Relaxed surfaces of Sc2Co2NiSi (Cmcm)

Miller indices refer to the conventional cell with roughly a = 4.9 Å, b = 8.5 Å, c = 7.8 Å. A slab's termination, or an adsorbate's site, needn't be the most stable one. Unless it was free, the lattice is the bulk crystal's, which may come from another functional.

A (112) slab with N added as an adsorbate (24 Co, 1 N, 12 Ni, 24 Sc and 12 Si atoms), relaxed in RPBE with the first 42 atoms held:
73
Lattice="10.0923 0 0 4.9927 11.6249 0 0 0 23.2653" pbc="T T F"
Sc 4.967 2.446 6.375
Sc 10.013 2.446 6.375
Ni 3.738 5.055 6.802
Ni 8.785 5.055 6.802
Co 6.231 5.02 6.869
Co 11.277 5.02 6.869
Sc 7.567 7.633 6.897
Sc 12.613 7.633 6.897
Co 4.963 11.375 7.282
Co 10.009 11.375 7.282
Si 4.98 9.106 7.477
Si 10.026 9.106 7.477
Si 2.483 3.286 7.641
Si 7.53 3.286 7.641
Co 5.034 6.784 7.885
Co 10.08 6.784 7.885
Sc 7.513 10.769 7.916
Sc 12.559 10.769 7.916
Ni 1.195 1.53 8.483
Co 3.781 1.547 8.454
Ni 6.241 1.53 8.483
Co 8.828 1.547 8.454
Sc 5.019 4.102 8.907
Sc 10.065 4.102 8.907
Sc 7.509 5.791 9.117
Sc 12.555 5.791 9.117
Co 3.684 8.431 9.359
Ni 6.302 8.442 9.351
Co 8.73 8.431 9.359
Ni 11.348 8.442 9.351
Sc 4.976 11.008 9.724
Sc 10.023 11.008 9.724
Co 2.463 3.164 10.032
Co 7.509 3.164 10.032
Si 2.496 0.805 10.383
Si 7.543 0.805 10.383
Si 4.993 6.617 10.383
Si 10.039 6.617 10.383
Co 7.522 10.071 10.734
Co 12.568 10.071 10.734
Sc 5.009 2.227 11.041
Sc 10.055 2.227 11.041
Co 6.259 4.812 11.31
Ni 3.656 4.811 11.365
Ni 8.706 4.78 11.419
Co 11.329 4.81 11.388
Sc 12.556 7.467 11.637
Sc 7.525 7.367 11.728
Sc 4.992 9.129 11.853
Sc 9.989 9.132 11.871
Ni 8.877 0.045 12.267
Co 1.228 0.062 12.316
Ni 3.802 0.114 12.293
Co 6.268 0.062 12.284
Co 4.926 6.496 12.833
Sc 7.607 2.355 12.943
Sc 2.495 2.469 12.868
Co 9.984 6.451 12.884
Si 7.519 9.943 13.121
Si 12.544 9.959 13.136
Si 10.049 4.117 13.267
Si 4.811 4.259 13.301
Co 10.133 1.844 13.49
Co 5.129 1.939 13.541
Sc 7.264 5.314 13.934
Sc 12.403 5.646 13.871
Co 3.751 8.236 13.9
Co 8.794 8.199 13.919
Ni 6.251 8.181 13.979
Ni 11.275 8.202 13.964
N 6.222 3.475 14.11
Sc 5.042 10.777 14.39
Sc 10.048 10.886 14.363

A (112) slab with N added as an adsorbate (24 Co, 1 N, 12 Ni, 24 Sc and 12 Si atoms), relaxed in RPBE with the first 42 atoms held:
73
Lattice="10.0923 0 0 4.9927 11.6249 0 0 0 23.2653" pbc="T T F"
Sc 4.967 2.446 6.375
Sc 10.013 2.446 6.375
Ni 3.738 5.055 6.802
Ni 8.785 5.055 6.802
Co 6.231 5.02 6.869
Co 11.277 5.02 6.869
Sc 7.567 7.633 6.897
Sc 12.613 7.633 6.897
Co 4.963 11.375 7.282
Co 10.009 11.375 7.282
Si 4.98 9.106 7.477
Si 10.026 9.106 7.477
Si 2.483 3.286 7.641
Si 7.53 3.286 7.641
Co 5.034 6.784 7.885
Co 10.08 6.784 7.885
Sc 7.513 10.769 7.916
Sc 12.559 10.769 7.916
Ni 1.195 1.53 8.483
Co 3.781 1.547 8.454
Ni 6.241 1.53 8.483
Co 8.828 1.547 8.454
Sc 5.019 4.102 8.907
Sc 10.065 4.102 8.907
Sc 7.509 5.791 9.117
Sc 12.555 5.791 9.117
Co 3.684 8.431 9.359
Ni 6.302 8.442 9.351
Co 8.73 8.431 9.359
Ni 11.348 8.442 9.351
Sc 4.976 11.008 9.724
Sc 10.023 11.008 9.724
Co 2.463 3.164 10.032
Co 7.509 3.164 10.032
Si 2.496 0.805 10.383
Si 7.543 0.805 10.383
Si 4.993 6.617 10.383
Si 10.039 6.617 10.383
Co 7.522 10.071 10.734
Co 12.568 10.071 10.734
Sc 5.009 2.227 11.041
Sc 10.055 2.227 11.041
Ni 3.684 4.782 11.406
Co 6.293 4.797 11.41
Ni 8.723 4.801 11.393
Co 11.354 4.803 11.357
Sc 7.526 7.432 11.636
Sc 12.583 7.447 11.642
Sc 10.033 9.121 11.849
Sc 4.975 9.152 11.886
Ni 3.849 0.043 12.242
Co 6.279 0.049 12.314
Co 1.283 0.105 12.34
Ni 8.847 0.077 12.271
Sc 7.486 2.464 12.848
Co 4.961 6.435 12.879
Co 9.994 6.454 12.868
Si 7.531 9.897 13.078
Si 12.574 9.943 13.14
Sc 2.51 2.293 13.158
Si 10.061 4.155 13.24
Si 4.988 4.104 13.297
Co 5.066 1.826 13.494
Co 9.997 1.943 13.53
Sc 2.421 5.594 13.842
Sc 7.422 5.606 13.864
Co 3.746 8.172 13.89
Co 8.805 8.202 13.901
Ni 6.245 8.183 13.963
Ni 11.293 8.183 13.96
N 1.225 0.864 14.163
Sc 10.074 10.761 14.392
Sc 5.085 10.838 14.502

A (112) slab (24 Co, 12 Ni, 24 Sc and 12 Si atoms), relaxed in RPBE with the first 42 atoms held:
72
Lattice="10.0923 0 0 4.9927 11.6249 0 0 0 23.2653" pbc="T T F"
Sc 4.967 2.446 6.375
Sc 10.013 2.446 6.375
Ni 3.738 5.055 6.802
Ni 8.785 5.055 6.802
Co 6.231 5.02 6.869
Co 11.277 5.02 6.869
Sc 7.567 7.633 6.897
Sc 12.613 7.633 6.897
Co 4.963 11.375 7.282
Co 10.009 11.375 7.282
Si 4.98 9.106 7.477
Si 10.026 9.106 7.477
Si 2.483 3.286 7.641
Si 7.53 3.286 7.641
Co 5.034 6.784 7.885
Co 10.08 6.784 7.885
Sc 7.513 10.769 7.916
Sc 12.559 10.769 7.916
Ni 1.195 1.53 8.483
Co 3.781 1.547 8.454
Ni 6.241 1.53 8.483
Co 8.828 1.547 8.454
Sc 5.019 4.102 8.907
Sc 10.065 4.102 8.907
Sc 7.509 5.791 9.117
Sc 12.555 5.791 9.117
Co 3.684 8.431 9.359
Ni 6.302 8.442 9.351
Co 8.73 8.431 9.359
Ni 11.348 8.442 9.351
Sc 4.976 11.008 9.724
Sc 10.023 11.008 9.724
Co 2.463 3.164 10.032
Co 7.509 3.164 10.032
Si 2.496 0.805 10.383
Si 7.543 0.805 10.383
Si 4.993 6.617 10.383
Si 10.039 6.617 10.383
Co 7.522 10.071 10.734
Co 12.568 10.071 10.734
Sc 5.009 2.227 11.041
Sc 10.055 2.227 11.041
Ni 3.685 4.793 11.417
Co 6.304 4.805 11.407
Ni 8.73 4.793 11.416
Co 11.349 4.804 11.407
Sc 7.521 7.444 11.649
Sc 12.568 7.444 11.648
Sc 4.967 9.134 11.857
Sc 10.014 9.134 11.857
Co 1.211 0.064 12.313
Ni 3.797 0.08 12.283
Co 6.258 0.066 12.31
Ni 8.843 0.08 12.282
Sc 2.473 2.466 12.849
Sc 7.518 2.465 12.85
Co 4.956 6.45 12.881
Co 9.999 6.45 12.882
Si 7.502 9.948 13.125
Si 12.547 9.95 13.127
Si 5.008 4.127 13.29
Si 10.054 4.129 13.29
Co 5.021 1.857 13.483
Co 10.068 1.859 13.482
Sc 2.424 5.605 13.869
Sc 7.47 5.604 13.87
Co 3.758 8.216 13.893
Co 8.803 8.217 13.893
Ni 6.251 8.18 13.964
Ni 11.295 8.18 13.964
Sc 5.018 10.785 14.39
Sc 10.058 10.785 14.391
